Relaxed structures: Fm-3m CaO(100) on P-43m Cu3NbSe4(100)

5 cells of CaO(100) on 2 of Cu3NbSe4(100), with [031] along [011]; the film is strained by +4.9% and +4.9% in the plane and −2.1% along its normal. The learned potential PET-MAD placed the film on the substrate, for up to three pairs of terminations. DFT then relaxed up to 6 Å on each side of the interface, with the rest of the substrate held and the rest of the film rigid, and the same atoms of each slab alone.

The interface (40 Ca, 24 Cu, 8 Nb, 40 O and 32 Se atoms), relaxed in r2SCAN+rVV10:
144
Lattice="5.6223 5.6223 0 -5.6223 5.6223 0 0 0 53.76" pbc="T T F"
Cu 2.804 2.813 6.804
Se 1.373 1.376 7.94
Se -1.383 4.239 7.919
Se 1.382 7.003 7.916
Se -1.377 9.865 7.938
Nb 2.81 8.432 9.25
Cu -0.012 2.856 9.341
Cu -2.77 5.608 9.339
Cu 2.76 5.633 9.341
Cu 0.01 8.381 9.34
Nb 2.809 2.81 9.389
Se 4.21 7.029 10.711
Se 1.406 9.831 10.711
Se 1.393 4.223 10.776
Se -1.401 7.014 10.774
Cu -2.811 2.811 12.133
Cu 2.811 2.811 12.133
Se 1.397 1.397 13.53
Se -1.397 4.226 13.53
Se 4.226 4.226 13.53
Se 1.397 7.019 13.53
Nb -2.811 2.811 14.944
Cu 0 2.811 14.944
Nb 2.811 2.811 14.944
Cu -2.811 5.622 14.944
Cu 2.811 5.622 14.944
Cu 0 8.433 14.944
Se -1.397 1.397 16.358
Se -4.226 4.226 16.358
Se 1.397 4.226 16.358
Se -1.397 7.019 16.358
Cu -2.811 2.811 17.755
Cu 2.811 2.811 17.755
Se 1.397 1.397 19.152
Se -1.397 4.226 19.152
Se 4.226 4.226 19.152
Se 1.397 7.019 19.152
Nb -2.811 2.811 20.566
Cu 0 2.811 20.566
Nb 2.811 2.811 20.566
Cu -2.811 5.622 20.566
Cu 2.811 5.622 20.566
Cu 0 8.433 20.566
Se -1.397 1.397 21.981
Se -4.226 4.226 21.981
Se 1.397 4.226 21.981
Se -1.397 7.019 21.981
Cu -2.81 2.812 23.34
Cu 2.811 2.812 23.395
Se -1.371 4.217 24.715
Se 1.372 7.03 24.714
Se 4.189 4.242 24.788
Se -4.191 7.006 24.79
Nb -2.813 2.814 26.108
Cu 0.011 2.829 26.139
Cu -0.014 8.418 26.134
Nb 2.811 2.813 26.244
Cu -2.709 5.636 26.157
Cu 2.71 5.613 26.159
Se -4.216 4.244 27.531
Se 4.207 7.009 27.539
Se 1.358 4.209 27.601
Se -1.358 7.038 27.599
Cu 2.792 8.428 28.797
Ca 2.782 2.799 30.582
Ca -0.47 3.968 30.64
Ca -3.994 5.153 30.643
Ca 3.925 6.075 30.644
Ca 0.413 7.264 30.639
O 2.777 8.421 30.641
O 0.57 1.676 30.697
O 1.645 5.093 30.724
O -1.709 6.139 30.722
O -0.628 9.556 30.697
O 2.78 2.803 32.941
O -0.595 3.913 32.941
O -3.961 5.038 32.946
O 3.898 6.191 32.946
O 0.533 7.316 32.941
Ca 0.53 1.697 32.961
Ca 1.674 5.058 32.971
Ca -1.738 6.17 32.97
Ca 2.779 8.425 32.95
Ca -0.593 9.531 32.961
O 0.531 1.679 35.296
Ca 2.78 2.803 35.296
Ca -0.594 3.928 35.296
Ca -3.967 5.052 35.296
O 1.655 5.052 35.296
O -1.718 6.177 35.296
Ca 3.904 6.177 35.296
Ca 0.531 7.301 35.296
O 2.78 8.425 35.296
O -0.594 9.55 35.296
Ca 0.531 1.679 37.642
O 2.78 2.803 37.642
O -0.594 3.928 37.642
O -3.967 5.052 37.642
Ca 1.655 5.052 37.642
Ca -1.718 6.177 37.642
O 3.904 6.177 37.642
O 0.531 7.301 37.642
Ca 2.78 8.425 37.642
Ca -0.594 9.55 37.642
O 0.531 1.679 39.989
Ca 2.78 2.803 39.989
Ca -0.594 3.928 39.989
Ca -3.967 5.052 39.989
O 1.655 5.052 39.989
O -1.718 6.177 39.989
Ca 3.904 6.177 39.989
Ca 0.531 7.301 39.989
O 2.78 8.425 39.989
O -0.594 9.55 39.989
Ca 0.531 1.679 42.336
O 2.78 2.803 42.336
O -0.594 3.928 42.336
O -3.967 5.052 42.336
Ca 1.655 5.052 42.336
Ca -1.718 6.177 42.336
O 3.904 6.177 42.336
O 0.531 7.301 42.336
Ca 2.78 8.425 42.336
Ca -0.594 9.55 42.336
O 0.524 1.677 44.678
Ca 2.784 2.808 44.681
Ca -0.589 3.932 44.681
O 1.649 5.05 44.678
Ca -3.962 5.056 44.681
O -1.725 6.174 44.678
Ca 3.909 6.181 44.681
Ca 0.535 7.305 44.681
O 2.773 8.423 44.678
O -0.6 9.548 44.678
Ca 0.529 1.68 46.981
O 2.778 2.8 46.964
O -0.595 3.924 46.964
O -3.969 5.049 46.964
Ca 1.654 5.053 46.981
Ca -1.72 6.178 46.981
O 3.902 6.173 46.964
O 0.529 7.298 46.964
Ca 2.778 8.427 46.981
Ca -0.595 9.551 46.981

The strained slab of Fm-3m CaO(100) alone (40 Ca and 40 O atoms), relaxed in r2SCAN+rVV10:
80
Lattice="5.6223 5.6223 0 -5.6223 5.6223 0 0 0 30.24" pbc="T T F"
O 0.53 1.678 6.976
Ca 2.779 2.804 6.964
Ca -0.595 3.928 6.964
Ca -3.968 5.053 6.964
O 1.655 5.051 6.976
O -1.718 6.176 6.976
Ca 3.903 6.177 6.964
Ca 0.53 7.301 6.964
O 2.779 8.424 6.976
O -0.594 9.549 6.976
Ca 0.53 1.679 9.261
O 2.779 2.803 9.251
O -0.594 3.928 9.251
O -3.968 5.052 9.251
Ca 1.655 5.052 9.261
Ca -1.719 6.176 9.261
O 3.904 6.177 9.251
O 0.53 7.301 9.251
Ca 2.779 8.425 9.261
Ca -0.594 9.55 9.261
O 0.531 1.679 11.6
Ca 2.78 2.803 11.6
Ca -0.594 3.928 11.6
Ca -3.967 5.052 11.6
O 1.655 5.052 11.6
O -1.718 6.177 11.6
Ca 3.904 6.177 11.6
Ca 0.531 7.301 11.6
O 2.78 8.425 11.6
O -0.594 9.55 11.6
Ca 0.531 1.679 13.947
O 2.78 2.803 13.947
O -0.594 3.928 13.947
O -3.967 5.052 13.947
Ca 1.655 5.052 13.947
Ca -1.718 6.177 13.947
O 3.904 6.177 13.947
O 0.531 7.301 13.947
Ca 2.78 8.425 13.947
Ca -0.594 9.55 13.947
O 0.531 1.679 16.294
Ca 2.78 2.803 16.294
Ca -0.594 3.928 16.294
Ca -3.967 5.052 16.294
O 1.655 5.052 16.294
O -1.718 6.177 16.294
Ca 3.904 6.177 16.294
Ca 0.531 7.301 16.294
O 2.78 8.425 16.294
O -0.594 9.55 16.294
Ca 0.531 1.679 18.641
O 2.78 2.803 18.641
O -0.594 3.928 18.641
O -3.967 5.052 18.641
Ca 1.655 5.052 18.641
Ca -1.718 6.177 18.641
O 3.904 6.177 18.641
O 0.531 7.301 18.641
Ca 2.78 8.425 18.641
Ca -0.594 9.55 18.641
O 0.524 1.677 20.983
Ca 2.784 2.808 20.986
Ca -0.589 3.932 20.986
O 1.649 5.05 20.983
Ca -3.963 5.056 20.986
O -1.725 6.174 20.983
Ca 3.909 6.181 20.986
Ca 0.535 7.305 20.986
O 2.773 8.423 20.983
O -0.6 9.548 20.983
Ca 0.529 1.68 23.285
O 2.778 2.8 23.269
O -0.596 3.924 23.269
O -3.969 5.049 23.269
Ca 1.654 5.053 23.285
Ca -1.72 6.178 23.285
O 3.902 6.173 23.269
O 0.529 7.298 23.269
Ca 2.778 8.427 23.285
Ca -0.595 9.551 23.285
